Relaxed structures: Si/Si0.59375Ge0.34375Sn0.0625 on Si0.25Ge0.75(001)

Each layer is strained to the substrate's lattice, and an alloy is one quasirandom cell.

Bulk Si0.59375Ge0.34375Sn0.0625, strained in its (001) plane (11 Ge, 19 Si and 2 Sn atoms), relaxed in r2SCAN+rVV10:
32
Lattice="7.9139 0 0 0 7.9139 0 0 0 11.0935" pbc="T T T"
Si 3.99 3.968 0.679
Ge 3.965 7.901 0.709
Si 7.879 4.076 0.776
Si 7.906 7.789 0.815
Ge 2.013 4.008 2.051
Si 5.899 3.979 2.081
Si 1.971 7.859 2.104
Si 5.942 7.889 2.129
Ge 2.007 1.968 3.429
Si 5.904 1.994 3.409
Si 2.004 5.939 3.474
Si 5.907 5.917 3.454
Si 7.909 5.835 4.746
Si 3.989 1.967 4.818
Ge 7.878 2.08 4.776
Si 3.96 5.943 4.796
Ge 3.966 3.981 6.153
Si 7.906 3.992 6.196
Ge 3.97 7.883 6.209
Sn 7.905 7.884 6.265
Ge 1.973 3.985 7.571
Ge 5.942 4.014 7.6
Si 2.097 7.895 7.684
Si 5.82 7.866 7.711
Ge 2.104 1.982 8.972
Ge 5.815 1.976 8.966
Ge 1.995 5.941 9.078
Si 5.918 5.945 9.073
Si 3.964 2.014 10.446
Si 3.989 5.9 10.431
Si 7.88 5.946 10.442
Sn 7.913 1.963 10.456

A superlattice of the two layers (15 Ge, 79 Si and 2 Sn atoms), relaxed in r2SCAN:
96
Lattice="7.9139 0 0 0 7.9139 0 0 0 32.5591" pbc="T T T"
Si 3.966 0.008 0.626
Si 3.961 3.95 0.619
Si 7.91 3.986 0.635
Si 7.904 7.887 0.639
Si 1.98 0.001 1.953
Si 1.981 3.956 1.954
Si 5.932 3.962 1.963
Si 5.933 7.91 1.972
Si 1.974 1.979 3.288
Si 5.938 1.98 3.293
Si 1.984 5.936 3.288
Si 5.928 5.934 3.302
Si 0 1.979 4.627
Si 3.955 1.979 4.62
Si 0.001 5.934 4.622
Si 3.953 5.935 4.631
Si 3.955 0.002 5.957
Si 0 3.958 5.958
Si 3.954 3.955 5.958
Si 0 7.913 5.957
Si 1.978 0 7.29
Si 5.933 -0.001 7.289
Si 1.978 3.956 7.29
Si 5.934 3.956 7.289
Si 1.978 1.978 8.621
Si 5.933 1.978 8.622
Si 1.979 5.934 8.621
Si 5.933 5.935 8.622
Si 0 1.977 9.95
Si 3.954 1.978 9.956
Si 0 5.934 9.951
Si 3.955 5.934 9.958
Si 0.002 0 11.281
Si 0 3.954 11.281
Si 3.955 3.955 11.293
Si 3.953 7.913 11.289
Si 5.939 0 12.609
Si 1.971 3.955 12.622
Si 5.941 3.953 12.617
Si 1.973 7.912 12.624
Si 5.94 1.971 13.948
Si 5.943 5.939 13.939
Si 1.972 1.977 13.958
Si 1.969 5.932 13.958
Si 3.961 1.987 15.271
Si 7.908 1.972 15.299
Si 3.966 5.921 15.256
Si 7.903 5.936 15.3
Si 3.988 3.961 16.58
Si 7.883 3.953 16.624
Ge 3.96 7.902 16.65
Si 7.908 7.912 16.647
Ge 2.002 3.979 17.942
Si 5.912 3.954 17.964
Si 1.948 7.887 18.001
Si 5.964 7.911 18.018
Si 5.902 1.994 19.326
Si 1.977 5.937 19.345
Si 5.936 5.915 19.325
Ge 2.012 1.968 19.357
Si 3.993 1.965 20.74
Ge 7.876 2.081 20.697
Si 7.91 5.834 20.656
Si 3.962 5.944 20.658
Ge 3.969 3.993 22.053
Si 7.906 3.995 22.113
Ge 3.973 7.871 22.114
Sn 7.905 7.881 22.187
Ge 1.978 3.99 23.485
Ge 5.941 4.021 23.517
Si 2.104 7.891 23.605
Si 5.816 7.862 23.634
Ge 2.11 1.985 24.895
Ge 5.812 1.981 24.89
Ge 1.998 5.939 25.007
Si 5.916 5.944 25.002
Sn 0 1.963 26.386
Si 3.965 2.026 26.386
Si 3.991 5.892 26.37
Si 7.88 5.948 26.371
Si 3.992 3.973 27.741
Ge 3.967 7.901 27.727
Si 7.879 4.082 27.803
Si 7.906 7.786 27.845
Ge 1.994 4.019 29.109
Si 5.921 3.986 29.139
Si 1.98 7.855 29.127
Si 5.935 7.888 29.156
Si 5.917 1.981 30.447
Ge 1.997 1.955 30.457
Si 5.911 5.935 30.513
Si 2.001 5.96 30.535
Si 3.985 1.975 31.831
Ge 7.884 1.978 31.847
Si 7.908 5.938 31.834
Si 3.962 5.939 31.87
